Relaxed structures from a DFT study of interstitial O near the interface of amorphous HfO2 on amorphous In3GaZn2O8

They can include metastable forms and reference structures, such as a clean host or a free molecule. Learned potentials proposed many of the starting structures, and made any amorphous part.

A periodic cell (Ga10Hf40In30O161Zn20, charge +1, net moment 1 μB), relaxed in r2SCAN:
261
Lattice="11 0 0 0 11 0 0 0 26.6804" pbc="T T T"
O 4.393 5.725 0.334
In 1.747 9.235 0.28
O 5.087 0.001 0.516
Ga 0.836 4.078 0.742
O 3.515 8.251 0.712
In 9.627 1.835 0.946
O 10.512 5.386 0.935
Zn 5.08 1.865 1.101
O 0.434 7.765 1.13
O 7.028 5.286 1.417
Zn 6.919 7.377 1.423
O 7.417 9.668 1.469
O 8.867 7.343 1.57
In 9.616 9.39 1.799
O 0.584 2.603 1.905
O 0.703 10.2 1.903
In 1.878 0.946 1.989
O 1.956 5.046 1.974
In 4.875 9.505 1.971
In 3.671 6.496 2.106
Zn 7.226 0.404 2.322
O 3.573 2.147 2.421
In 8.893 5.26 2.353
Ga 0.746 6.441 2.422
O 9.238 0.406 2.476
O 6.445 2.267 2.504
Zn 5.942 4.115 2.454
O 5.402 7.601 2.75
O 9.15 3.193 2.765
O 3.128 10.397 2.928
Zn 3.032 3.792 3.291
O 2.133 7.334 3.296
O 4.609 5.012 3.462
O 5.778 10.701 3.558
O 10.511 5.923 3.68
In 1.536 9.238 3.712
Zn 4.232 0.848 3.838
O 10.261 9.08 3.891
Zn 7.758 2.44 3.972
In 10.99 3.372 3.989
O 7.883 5.616 4.24
O 0.687 1.266 4.259
In 9.941 0.118 4.516
In 5.763 6.572 4.664
In 9.235 7.37 4.682
O 1.852 3.939 4.781
O 7.998 0.682 4.937
O 7.276 8.088 4.881
In 6.63 9.932 5.339
O 3.481 1.338 5.488
O 9.772 3.638 5.641
O 7.029 3.092 5.672
O 3.831 6.903 5.682
O 1.842 9.288 5.768
Ga 8.069 4.646 5.858
In 1.524 1.163 6.232
In 2.59 5.26 6.213
O 4.734 9.702 6.348
O 6.3 5.502 6.367
O 10.65 0.036 6.519
Ga 3.347 8.457 6.535
O 9.881 7.94 6.565
Ga 4.241 0.409 6.9
In 7.61 1.43 6.945
Zn 5.476 3.587 6.865
Zn 0.308 9.168 6.979
O 7.457 10.357 7.215
O 5.551 1.568 7.419
O 8.803 5.313 7.447
O 3.798 4.221 7.498
O 0.989 5.523 7.464
In 10.55 3.971 7.668
O 2.716 0.304 7.902
O 0.826 2.254 7.923
Ga 9.118 7.052 7.942
O 9.046 2.318 8.091
Zn 6.339 6.059 8.174
O 2.83 8.082 8.276
In 10.283 0.569 8.558
O 6.309 4.076 8.805
O 7.509 7.554 8.756
O 0.475 9.754 8.864
Zn 1.439 6.71 8.961
In 7.007 9.678 9.102
Zn 2.112 1.934 9.346
O 10.388 7.012 9.29
Zn 5.394 1.305 9.421
In 4.288 4.454 9.547
In 2.618 9.799 9.512
O 4.959 10.368 9.608
O 7.258 1.181 9.735
O 9.031 10.018 9.739
In 7.981 3.333 9.762
O 10.006 4.23 9.804
O 5.241 6.43 9.818
O 3.963 2.435 9.892
O 2.619 5.626 10.23
Ga 10.483 8.784 10.246
O 10.396 1.194 10.513
O 2.287 0.448 10.739
O 1.324 8.003 10.705
Ga 9.758 5.892 10.777
In 6.966 7.059 11.003
In 3.706 7.207 11.062
O 1.622 2.948 11.191
O 7.96 5.246 11.182
O 6.659 9.108 11.206
In 8.509 0.538 11.273
O 9.126 7.639 11.331
In 10.573 3.021 11.587
O 3.526 9.156 11.6
Ga 5.135 10.12 11.575
Zn 0.722 0.359 11.815
O 8.463 2.674 11.787
In 3.528 1.909 11.928
O 4.032 4.058 12.108
In 2.005 4.773 12.105
O 10.756 9.671 12.063
O 5.418 0.898 12.25
O 10.838 5.236 12.177
O 5.327 6.776 12.536
In 1.287 8.332 12.778
Zn 8.002 4.196 12.906
O 10.78 1.477 13.137
In 9.078 8.763 13.096
O 8.109 10.726 13.129
O 2.494 6.565 13.211
Ga 4.945 5.113 13.264
O 2.6 0.976 13.578
O 5.194 9.857 13.669
O 1.168 3.887 13.95
O 6.379 4.165 13.861
O 10.651 7.491 13.888
Zn 5.815 8.038 13.998
O 7.669 7.682 14.089
Hf 6.308 0.461 14.213
Hf 10.933 5.569 14.346
Zn 3.352 10.331 14.323
O 9.2 4.515 14.413
Zn 9.696 0.643 14.618
O 2.187 8.774 14.644
Hf 1.136 1.982 14.655
O 4.246 5.307 14.996
O 5.185 1.991 15.121
Hf 3.051 6.991 15.323
O 0.387 10.884 15.355
O 7.994 0.582 15.451
Zn 8.226 6.751 15.622
O 10.406 2.346 15.683
O 4.806 7.995 15.679
Hf 5.739 3.968 15.811
O 1.41 5.883 15.814
O 5.747 10.776 16.129
O 2.418 2.367 16.196
O 9.905 5.939 16.292
O 3.044 10.709 16.284
Hf 9.294 3.803 16.391
O 6.807 5.568 16.419
O 7.435 2.938 16.485
Hf 1.285 9.726 16.675
Hf 4.24 1.227 16.806
O 7.557 8.069 17.04
O 2.345 7.827 17.222
Hf 5.69 9.028 17.174
Hf 7.735 1.01 17.366
O 4.495 3.504 17.367
O 10.688 8.319 17.398
O 0.138 4.151 17.576
Hf 0.612 6.47 17.63
O 9.417 10.751 17.765
Hf 2.063 3.381 17.86
O 5.852 1.325 18.25
O 9.214 2.22 18.243
O 8.646 4.769 18.183
Hf 6.867 6.156 18.351
O 5.227 7.421 18.421
Hf 8.901 8.842 18.378
O 4.405 9.939 18.546
O 7.114 10.111 18.509
O 1.214 10.701 18.47
O 3.301 1.884 18.656
O 2.177 5.234 18.709
O 0.872 2.213 19.093
Hf 10.467 0.702 19.207
O 6.044 4.751 19.328
Hf 5.173 2.981 19.434
O 8.232 7.163 19.437
Hf 10.159 3.762 19.47
O 10.704 5.924 19.503
Hf 3.628 8.2 19.498
O 1.582 7.767 19.853
Hf 2.451 0.682 20.081
O 10.153 8.734 20.137
Hf 5.869 10.759 20.068
O 9.144 9.806 20.347
O 6.816 2.375 20.419
O 4.468 1.085 20.698
O 9.817 2.029 20.709
O 8.734 4.567 20.686
Hf 1.593 5.796 20.668
O 3.701 6.551 20.678
O 2.756 9.784 20.846
O 0.533 0.124 20.943
O 5.088 9.028 20.891
O 0.532 4.015 21.047
O 4.285 3.702 21.141
Hf 9.337 6.441 21.121
Hf 0.838 9.059 21.373
O 7.089 10.761 21.592
O 2.253 1.89 21.717
Hf 7.518 3.446 21.894
O 0.194 6.934 21.951
O 8.013 7.651 22.032
Hf 0.284 2.154 22.134
Hf 4.46 5.489 22.266
O 6.475 5.17 22.362
O 2.328 5.611 22.552
Hf 8.255 9.575 22.58
Hf 4.15 2.154 22.657
Hf 4.005 9.15 22.662
O 10.3 9.379 22.826
O 2.091 8.514 22.909
O 8.953 5.456 23.042
O 4.222 0.062 23.124
O 6.211 2.354 23.184
O 8.933 2.647 23.214
O 4.923 7.372 23.278
O 4.085 4.032 23.641
O 0.603 0.682 23.718
O 0.454 3.274 23.817
Hf 7.308 6.611 23.777
Hf 1.384 6.806 23.86
O 7.393 8.666 24.231
O 8.668 10.948 24.194
Hf 9.718 4.247 24.532
Hf 7.549 1.699 24.624
O 3.216 1.842 24.56
Hf 10.517 10.238 24.717
O 6.161 0.196 24.914
O 3.854 9.204 24.863
O 5.812 5.782 24.985
O 10.995 5.871 24.973
O 2.876 6.273 25.044
O 0.613 8.482 25.247
Hf 4.156 0.139 25.283
Hf 1.181 1.899 25.276
O 8.043 3.507 25.433
O 8.463 6.224 25.461
Hf 3.88 4.295 25.612
Hf 4.55 7.361 25.607
Hf 7.314 9.901 26.064
O 10.872 0.569 26.207
O 10.597 3.131 26.187
O 9.317 9.16 26.225
O 2.18 3.504 26.289
Zn 6.781 4.666 26.298
O 5.309 3.122 26.356
Hf 10.055 7.106 26.372
O 2.405 0.294 26.508
O 6.119 8.263 26.521
O 7.973 0.963 26.586

A periodic cell (Ga10Hf40In30O161Zn20, charge +1, net moment 1 μB), relaxed in r2SCAN:
261
Lattice="11 0 0 0 11 0 0 0 26.6804" pbc="T T T"
O 4.316 5.728 0.33
In 1.702 9.242 0.284
O 5.052 10.989 0.508
O 3.451 8.247 0.727
Ga 0.805 4.077 0.752
O 10.474 5.382 0.909
In 9.588 1.828 0.962
Zn 5.049 1.857 1.087
O 0.373 7.773 1.134
O 6.976 5.279 1.426
Zn 6.872 7.367 1.428
O 7.388 9.649 1.486
O 8.819 7.325 1.572
In 9.585 9.372 1.802
O 0.551 2.606 1.914
O 0.673 10.202 1.91
In 1.844 0.948 2.011
O 1.913 5.042 1.989
In 4.842 9.493 1.965
In 3.635 6.489 2.12
Zn 7.198 0.4 2.313
In 8.855 5.252 2.343
O 3.545 2.149 2.412
Ga 0.709 6.447 2.417
O 9.21 0.391 2.479
O 6.4 2.256 2.514
Zn 5.904 4.101 2.47
O 9.115 3.186 2.762
O 5.363 7.593 2.762
O 3.107 10.399 2.929
Zn 3.005 3.783 3.3
O 2.093 7.33 3.299
O 4.576 5.005 3.473
O 5.76 10.69 3.55
O 10.481 5.903 3.669
In 1.516 9.239 3.709
Zn 4.227 0.85 3.822
O 10.239 9.07 3.891
Zn 7.729 2.431 3.971
In 10.971 3.38 3.983
O 0.679 1.26 4.243
O 7.864 5.607 4.239
In 9.929 0.114 4.51
In 5.753 6.566 4.667
In 9.221 7.359 4.685
O 1.835 3.922 4.798
O 7.987 0.679 4.935
O 7.266 8.082 4.875
In 6.626 9.93 5.328
O 3.483 1.349 5.475
O 9.765 3.633 5.639
O 7.028 3.089 5.678
O 3.822 6.9 5.667
O 1.843 9.298 5.759
Ga 8.066 4.642 5.86
In 1.525 1.168 6.214
In 2.598 5.251 6.215
O 4.733 9.706 6.331
O 6.301 5.502 6.373
O 10.651 0.038 6.506
Ga 3.349 8.459 6.516
O 9.893 7.932 6.559
Ga 4.242 0.413 6.881
In 7.62 1.421 6.946
Zn 5.481 3.582 6.873
Zn 0.313 9.168 6.969
O 7.461 10.346 7.206
O 5.558 1.558 7.409
O 8.814 5.313 7.442
O 3.808 4.224 7.506
O 1 5.525 7.464
In 10.562 3.969 7.659
O 2.724 0.307 7.891
O 0.839 2.252 7.912
Ga 9.151 7.045 7.947
O 9.059 2.312 8.088
Zn 6.368 6.059 8.178
O 2.851 8.084 8.256
In 10.304 0.568 8.549
O 6.332 4.073 8.805
O 7.542 7.549 8.759
O 0.494 9.755 8.848
Zn 1.479 6.714 8.954
In 7.032 9.672 9.097
Zn 2.144 1.928 9.324
O 10.425 7.01 9.294
Zn 5.414 1.283 9.404
In 2.639 9.79 9.501
In 4.317 4.46 9.555
O 4.966 10.351 9.614
O 7.278 1.157 9.723
O 9.06 10.009 9.732
In 8.001 3.325 9.761
O 10.026 4.226 9.79
O 5.277 6.436 9.828
O 3.998 2.432 9.868
O 2.658 5.651 10.228
Ga 10.517 8.786 10.242
O 10.426 1.185 10.505
O 2.326 0.441 10.726
O 1.386 8.037 10.68
Ga 9.791 5.884 10.778
In 7.015 7.06 10.997
In 3.764 7.212 11.095
O 1.668 2.953 11.165
O 7.995 5.238 11.181
O 6.691 9.109 11.193
In 8.537 0.523 11.264
O 9.162 7.636 11.332
In 10.612 3.017 11.56
Ga 5.178 10.121 11.576
O 3.571 9.16 11.671
Zn 0.761 0.36 11.799
O 8.494 2.659 11.775
In 3.577 1.917 11.897
O 4.089 4.073 12.074
In 2.049 4.779 12.086
O 10.809 9.669 12.065
O 5.465 0.895 12.247
O 10.875 5.202 12.162
O 5.41 6.777 12.547
In 1.366 8.341 12.76
Zn 8.039 4.181 12.901
O 10.856 1.501 13.12
In 9.15 8.749 13.11
O 8.159 10.701 13.117
O 2.592 6.58 13.181
Ga 5 5.11 13.251
O 2.683 0.998 13.557
O 5.293 9.861 13.703
O 10.737 7.434 13.798
O 1.257 3.92 13.932
O 6.415 4.141 13.862
Zn 5.895 8.033 14.012
O 7.749 7.695 14.135
Hf 6.387 0.479 14.202
Zn 3.434 10.335 14.245
Hf 10.976 5.544 14.342
O 9.234 4.505 14.4
Zn 9.794 0.695 14.614
Hf 1.229 2.006 14.635
O 2.267 8.78 14.638
O 4.291 5.314 14.979
O 5.234 1.981 15.139
O 0.532 -0.001 15.34
Hf 3.101 6.984 15.32
O 8.078 0.715 15.381
O 10.498 2.405 15.654
Zn 8.278 6.775 15.68
O 4.852 7.989 15.679
Hf 5.771 3.978 15.817
O 1.487 5.855 15.818
O 2.463 2.34 16.221
O 3.209 10.687 16.217
O 5.938 10.813 16.197
O 9.937 5.892 16.292
O 10.928 8.273 16.315
Hf 9.322 3.792 16.384
O 6.817 5.584 16.438
O 7.45 2.958 16.521
Hf 1.425 9.79 16.613
Hf 4.31 1.245 16.833
O 7.544 8.053 17.094
Hf 5.683 9.026 17.182
Hf 7.729 0.994 17.322
O 2.463 7.843 17.319
O 4.533 3.496 17.365
O 0.141 4.13 17.589
Hf 0.632 6.403 17.612
O 9.367 10.711 17.703
O 10.647 8.265 17.766
Hf 2.056 3.347 17.88
O 9.24 2.159 18.219
O 8.641 4.743 18.191
O 5.883 1.336 18.296
Hf 6.872 6.182 18.364
O 1.255 10.704 18.447
O 5.237 7.444 18.462
Hf 8.778 8.918 18.54
O 4.401 9.956 18.547
O 7.094 10.092 18.6
O 3.333 1.893 18.674
O 2.136 5.227 18.709
O 0.888 2.18 19.11
Hf 10.474 0.589 19.206
O 6.029 4.779 19.326
Hf 3.499 8.197 19.398
Hf 5.184 2.998 19.458
Hf 10.127 3.68 19.466
O 10.624 5.861 19.498
O 8.239 7.18 19.535
O 1.432 7.751 19.801
Hf 2.457 0.696 20.094
O 9.919 9.538 20.081
Hf 5.83 10.741 20.117
O 6.77 2.402 20.515
O 3.588 6.597 20.648
O 4.453 1.088 20.743
O 9.819 1.945 20.688
O 8.686 4.451 20.689
Hf 1.491 5.806 20.654
O 2.67 9.733 20.756
O 5.034 9.066 20.935
O 0.6 0.196 20.995
O 4.237 3.723 21.129
O 0.469 4 21.065
Hf 9.25 6.304 21.16
Hf 0.65 9.094 21.241
O 7.281 10.657 21.434
O 2.249 1.936 21.731
O 0.048 6.967 21.891
Hf 7.459 3.471 21.991
Hf 0.27 2.125 22.12
O 8.02 7.604 22.108
Hf 4.361 5.516 22.228
O 6.379 5.202 22.365
O 2.228 5.656 22.538
Hf 3.863 9.143 22.624
Hf 4.103 2.173 22.668
Hf 8.183 9.518 22.694
O 1.92 8.568 22.84
O 10.202 9.389 22.834
O 4.15 0.048 23.119
O 8.82 5.329 23.057
O 6.151 2.363 23.251
O 8.876 2.593 23.263
O 4.77 7.371 23.277
O 3.999 4.068 23.625
O 0.569 0.668 23.739
O 0.41 3.248 23.829
Hf 7.229 6.576 23.81
Hf 1.315 6.865 23.849
O 7.242 8.636 24.277
O 8.592 10.911 24.266
O 3.185 1.851 24.571
Hf 9.694 4.197 24.552
Hf 7.493 1.693 24.676
Hf 10.477 10.239 24.728
O 6.104 0.18 24.914
O 10.899 5.896 24.908
O 3.725 9.2 24.863
O 5.727 5.783 24.998
O 2.773 6.301 25.058
Hf 4.098 0.125 25.27
Hf 1.145 1.888 25.29
O 0.558 8.491 25.26
O 8.007 3.502 25.476
O 8.387 6.241 25.474
Hf 3.831 4.301 25.604
Hf 4.46 7.374 25.605
Hf 7.244 9.893 26.096
O 10.818 0.56 26.224
O 10.562 3.114 26.203
O 9.254 9.14 26.226
O 5.263 3.126 26.347
O 2.135 3.508 26.288
Zn 6.723 4.664 26.308
Hf 10 7.102 26.366
O 2.358 0.305 26.512
O 7.899 0.96 26.636
O 6.018 8.276 26.567

A periodic cell (Ga10Hf40In30O161Zn20), relaxed in r2SCAN:
261
Lattice="11 0 0 0 11 0 0 0 26.6804" pbc="T T T"
O 4.337 5.743 0.327
In 1.719 9.251 0.271
O 5.058 0.013 0.516
O 3.47 8.263 0.724
Ga 0.832 4.085 0.75
O 10.502 5.394 0.92
In 9.613 1.84 0.952
Zn 5.061 1.877 1.087
O 0.4 7.782 1.13
O 6.995 5.298 1.433
Zn 6.896 7.384 1.426
O 7.41 9.661 1.487
O 8.843 7.34 1.588
In 9.606 9.389 1.799
O 0.574 2.613 1.917
O 0.692 10.213 1.905
In 1.871 0.956 1.988
O 1.935 5.052 1.99
In 4.86 9.507 1.957
In 3.651 6.506 2.11
Zn 7.213 0.422 2.288
In 8.874 5.264 2.346
O 3.561 2.161 2.419
Ga 0.725 6.455 2.414
O 9.227 0.41 2.482
O 6.416 2.275 2.517
Zn 5.916 4.118 2.465
O 9.133 3.199 2.766
O 5.378 7.609 2.762
O 3.121 10.411 2.931
Zn 3.018 3.799 3.3
O 2.11 7.342 3.298
O 4.59 5.022 3.473
O 5.775 10.71 3.543
O 10.499 5.921 3.673
In 1.53 9.251 3.708
Zn 4.235 0.859 3.83
O 10.254 9.088 3.892
Zn 7.741 2.44 3.976
In 10.984 3.386 3.987
O 7.878 5.623 4.243
O 0.682 1.277 4.26
In 9.936 0.128 4.518
In 5.76 6.583 4.666
In 9.229 7.376 4.677
O 1.847 3.939 4.797
O 7.997 0.694 4.949
O 7.273 8.099 4.878
In 6.628 9.948 5.325
O 3.487 1.351 5.483
O 9.779 3.656 5.642
O 7.037 3.1 5.685
O 3.829 6.917 5.678
O 1.839 9.299 5.763
Ga 8.073 4.655 5.862
In 1.529 1.177 6.228
In 2.6 5.269 6.217
O 4.733 9.716 6.333
O 6.303 5.516 6.369
O 10.652 0.048 6.52
Ga 3.346 8.472 6.529
O 9.888 7.944 6.558
Ga 4.244 0.42 6.898
Zn 5.483 3.596 6.875
In 7.616 1.434 6.968
Zn 0.309 9.179 6.979
O 7.451 10.359 7.209
O 5.552 1.578 7.416
O 3.809 4.239 7.505
O 8.809 5.321 7.451
O 1.001 5.542 7.465
In 10.567 3.987 7.667
O 2.717 0.311 7.894
O 0.844 2.269 7.923
Ga 9.134 7.06 7.944
O 9.069 2.332 8.088
Zn 6.349 6.071 8.177
O 2.837 8.098 8.269
In 10.307 0.584 8.564
O 6.323 4.086 8.805
O 7.526 7.562 8.752
O 0.489 9.765 8.861
Zn 1.459 6.729 8.968
In 7.016 9.683 9.099
O 10.407 7.027 9.285
Zn 5.404 1.315 9.425
Zn 2.122 1.949 9.356
In 2.63 9.809 9.515
In 4.301 4.467 9.56
O 4.958 10.382 9.595
O 7.274 1.201 9.703
O 9.046 10.033 9.733
In 8.007 3.363 9.754
O 10.039 4.247 9.799
O 5.262 6.436 9.823
O 3.975 2.448 9.889
O 2.635 5.651 10.234
Ga 10.506 8.802 10.257
O 10.425 1.207 10.52
O 2.305 0.462 10.738
O 1.332 8.02 10.71
Ga 9.796 5.913 10.78
In 7.001 7.069 11.005
In 3.744 7.208 11.092
O 1.645 2.968 11.195
O 7.999 5.265 11.165
O 6.638 9.1 11.172
In 8.522 0.567 11.251
O 9.161 7.667 11.333
In 10.597 3.039 11.591
O 3.533 9.164 11.603
Ga 5.139 10.135 11.568
Zn 0.758 0.392 11.85
O 8.485 2.696 11.769
In 3.552 1.926 11.935
O 4.048 4.082 12.09
In 2.022 4.798 12.113
O 10.803 9.699 12.079
O 5.427 0.899 12.229
O 10.862 5.247 12.183
O 5.378 6.774 12.533
In 1.345 8.358 12.79
Zn 8.051 4.223 12.901
O 8.07 10.707 13.049
In 9.128 8.802 13.103
O 10.809 1.516 13.156
O 2.575 6.598 13.201
Ga 4.978 5.113 13.258
O 2.601 0.999 13.574
O 5.203 9.862 13.672
O 6.395 4.11 13.792
O 10.709 7.516 13.881
O 1.221 3.938 13.966
Zn 5.865 8.053 13.979
O 7.716 7.692 14.053
Hf 6.354 0.43 14.219
Zn 3.379 10.375 14.344
O 9.194 4.61 14.414
Hf 10.975 5.603 14.387
Zn 9.765 0.726 14.675
Hf 1.173 2.039 14.693
O 2.236 8.78 14.687
O 4.311 5.302 14.998
O 5.192 1.943 15.084
Hf 3.141 6.997 15.348
O 8.071 0.433 15.407
O 0.475 10.957 15.382
Zn 8.28 6.707 15.552
O 10.419 2.433 15.669
O 4.898 7.982 15.666
Hf 5.813 3.903 15.764
O 1.488 5.929 15.848
O 2.454 2.391 16.23
O 5.829 10.774 16.168
O 9.997 5.961 16.264
O 3.111 10.73 16.299
O 7.478 2.809 16.373
Hf 9.245 3.874 16.433
O 6.947 5.452 16.379
Hf 1.355 9.752 16.667
Hf 4.336 1.221 16.844
O 7.64 7.938 17.032
Hf 5.819 8.95 17.2
Hf 7.791 0.926 17.328
O 4.659 3.417 17.345
O 2.529 7.846 17.309
O 10.807 8.297 17.351
O 0.131 4.121 17.6
Hf 0.641 6.425 17.667
O 9.491 10.696 17.665
Hf 2.011 3.324 17.917
O 8.618 4.656 18.222
O 5.941 1.284 18.317
O 9.233 2.086 18.263
Hf 7.071 6.03 18.345
Hf 9.046 8.815 18.31
O 5.301 7.402 18.421
O 7.217 10.031 18.458
O 1.298 10.678 18.474
O 4.514 9.93 18.564
O 3.356 1.892 18.673
O 2.185 5.192 18.723
O 0.887 2.137 19.124
Hf 10.483 0.565 19.246
Hf 3.58 8.151 19.33
Hf 5.231 3.007 19.44
Hf 10.043 3.686 19.441
O 5.976 4.826 19.351
O 10.669 5.883 19.508
O 8.334 7.207 19.486
O 1.476 7.721 19.73
O 10.065 9.452 19.955
Hf 5.917 10.723 20.043
Hf 2.509 0.67 20.084
O 6.822 2.436 20.506
Hf 1.52 5.787 20.643
O 4.507 1.055 20.717
O 9.834 1.956 20.72
O 8.712 4.515 20.743
O 3.625 6.616 20.655
O 2.745 9.693 20.723
O 7.841 10.591 20.916
O 0.644 0.176 21.014
O 0.492 4.003 21.036
O 5.168 9.085 20.951
O 4.279 3.706 21.134
Hf 9.284 6.368 21.137
Hf 0.711 9.07 21.19
O 2.297 1.934 21.707
O 0.093 6.995 21.883
O 6.887 0.036 22.005
Hf 7.476 3.489 21.996
Hf 0.324 2.153 22.086
O 8.011 7.633 22.096
Hf 4.395 5.511 22.207
O 6.408 5.217 22.379
O 2.257 5.655 22.532
Hf 3.924 9.147 22.587
Hf 4.142 2.167 22.651
Hf 8.189 9.533 22.695
O 1.972 8.57 22.823
O 10.196 9.406 22.809
O 4.161 0.053 23.118
O 8.857 5.383 23.087
O 6.162 2.419 23.289
O 8.878 2.618 23.279
O 4.813 7.374 23.28
O 4.015 4.077 23.617
O 0.603 0.679 23.731
O 0.424 3.258 23.816
Hf 7.258 6.583 23.811
Hf 1.351 6.878 23.831
O 7.298 8.633 24.297
O 8.62 10.912 24.291
O 3.211 1.861 24.567
Hf 9.714 4.215 24.55
Hf 7.512 1.707 24.673
Hf 10.512 10.254 24.703
O 6.126 0.187 24.923
O 10.931 5.913 24.91
O 3.757 9.206 24.854
O 5.758 5.79 25.005
O 2.802 6.313 25.052
O 0.586 8.507 25.244
Hf 4.118 0.13 25.261
Hf 1.169 1.905 25.274
O 8.046 3.5 25.506
O 8.407 6.242 25.505
Hf 3.859 4.312 25.592
Hf 4.488 7.384 25.593
Hf 7.282 9.902 26.092
O 10.839 0.577 26.21
O 10.598 3.132 26.203
O 9.292 9.149 26.237
O 2.166 3.518 26.288
Zn 6.758 4.678 26.312
O 5.29 3.147 26.357
Hf 10.026 7.111 26.362
O 2.377 0.313 26.507
O 7.916 0.968 26.647
O 6.036 8.296 26.57
